Relaxed structures: Sr0.5Ca0.5SnO3/YGa0.25In0.75O3 on PbSnO3(001)

Each layer is strained to the substrate's lattice, and an alloy is one ordered cell. In a superlattice, the layers' middles were held while the interfaces relaxed.

A superlattice of the two layers (Ca6Ga3In10O72Sn11Sr5Y13), relaxed in r2SCAN:
120
Lattice="5.759 0 0 0 5.759 0 -0.1387 0.424 46.8198" pbc="T T T"
O 3.96 0.945 0.171
O 4.836 3.855 0.357
O 0.449 0.255 1.967
O 2.309 2.981 2.001
Sr 2.891 5.518 1.98
Ca 0.003 2.633 2.093
O 4.093 1.223 3.633
O 4.554 4.084 3.567
Sn 2.87 2.876 3.953
Sn -0.011 5.753 3.958
O 1.631 4.52 4.291
O 1.172 1.681 4.354
Sr 2.839 0.205 5.933
O 3.43 2.806 5.93
Ca 0.053 3.124 5.945
O 5.296 5.51 5.939
O 1.195 1.68 7.51
O 1.655 4.528 7.602
Sn 2.88 2.879 7.911
Sn 0 5.759 7.911
O 4.104 1.231 8.221
O 4.564 4.079 8.312
O 0.452 0.253 9.889
Ca 5.703 2.641 9.889
O 2.324 2.945 9.889
Sr 2.914 5.554 9.889
O 4.564 4.079 11.466
O 4.104 1.231 11.557
Sn 2.88 2.88 11.867
Sn 0 5.759 11.867
O 1.655 4.528 12.176
O 1.195 1.68 12.268
Sr 2.845 0.205 13.844
O 3.435 2.814 13.844
Ca 0.056 3.118 13.844
O 5.307 5.506 13.844
O 1.195 1.681 15.436
O 1.65 4.518 15.49
Sn 2.876 2.882 15.824
Sn 0.006 5.747 15.821
O 4.114 1.239 16.13
O 4.559 4.079 16.199
Ca 5.697 2.607 17.73
O 0.497 0.23 17.794
O 2.302 2.993 17.816
Sr 2.93 5.557 17.794
O 4.153 1.247 19.341
O 4.644 4.047 19.283
Sn 2.95 2.901 19.766
Sn -0.003 5.754 19.769
O 1.302 1.602 20.227
O 1.771 4.603 20.236
O 5.034 5.478 21.648
O 3.558 2.584 21.67
Ca 0.067 3.138 21.725
Y 2.797 0.393 21.818
O 1.186 1.752 23.12
O 1.925 4.774 23.298
In 2.891 2.913 23.718
In 0.026 5.769 23.658
O 3.949 1.064 24.119
O 4.745 3.953 24.198
O 0.766 0.454 25.629
Y 2.914 5.476 25.638
Y -0.058 2.622 25.691
O 2.133 3.289 25.733
O 3.884 1.238 27.038
O 4.576 4.004 27.078
Ga 2.849 2.98 27.547
In -0.025 5.851 27.537
O 1.125 1.943 28.022
O 1.825 4.718 28.031
Y 2.79 0.479 29.42
O 3.567 2.658 29.363
Y -0.01 3.326 29.416
O 4.937 5.503 29.451
O 0.978 2.011 30.899
O 1.803 4.893 30.932
In 2.826 3.043 31.396
In -0.053 5.922 31.396
O 3.849 1.193 31.86
O 4.674 4.074 31.892
O 0.716 0.584 33.34
Y -0.096 2.761 33.376
O 2.086 3.422 33.43
Y 2.863 5.603 33.373
O 3.829 1.364 34.769
O 4.528 4.141 34.773
Ga 2.805 3.108 35.252
In -0.075 5.987 35.252
O 1.081 2.075 35.73
O 1.781 4.852 35.735
Y 2.746 0.612 37.131
O 3.523 2.794 37.073
Y -0.054 3.455 37.128
O 4.894 5.631 37.164
O 0.975 2.127 38.587
O 1.801 5.04 38.667
In 2.805 3.175 39.107
In -0.077 6.052 39.104
O 3.859 1.349 39.622
O 4.68 4.185 39.567
O 0.685 0.717 41.049
Y 5.628 2.883 41.085
O 2.06 3.547 41.131
Y 2.825 5.74 41.093
O 3.78 1.474 42.528
O 4.492 4.277 42.464
Ga 2.766 3.251 42.95
In -0.103 6.098 42.955
O 1.036 2.212 43.426
O 1.763 4.993 43.416
Y 2.697 0.763 44.828
O 3.466 2.965 44.759
Y -0.063 3.541 44.885
O 4.905 5.749 44.886
O 0.994 2.009 46.25
O 1.552 5.011 46.286
In 2.805 3.283 46.799
Sn 5.593 6.12 46.811
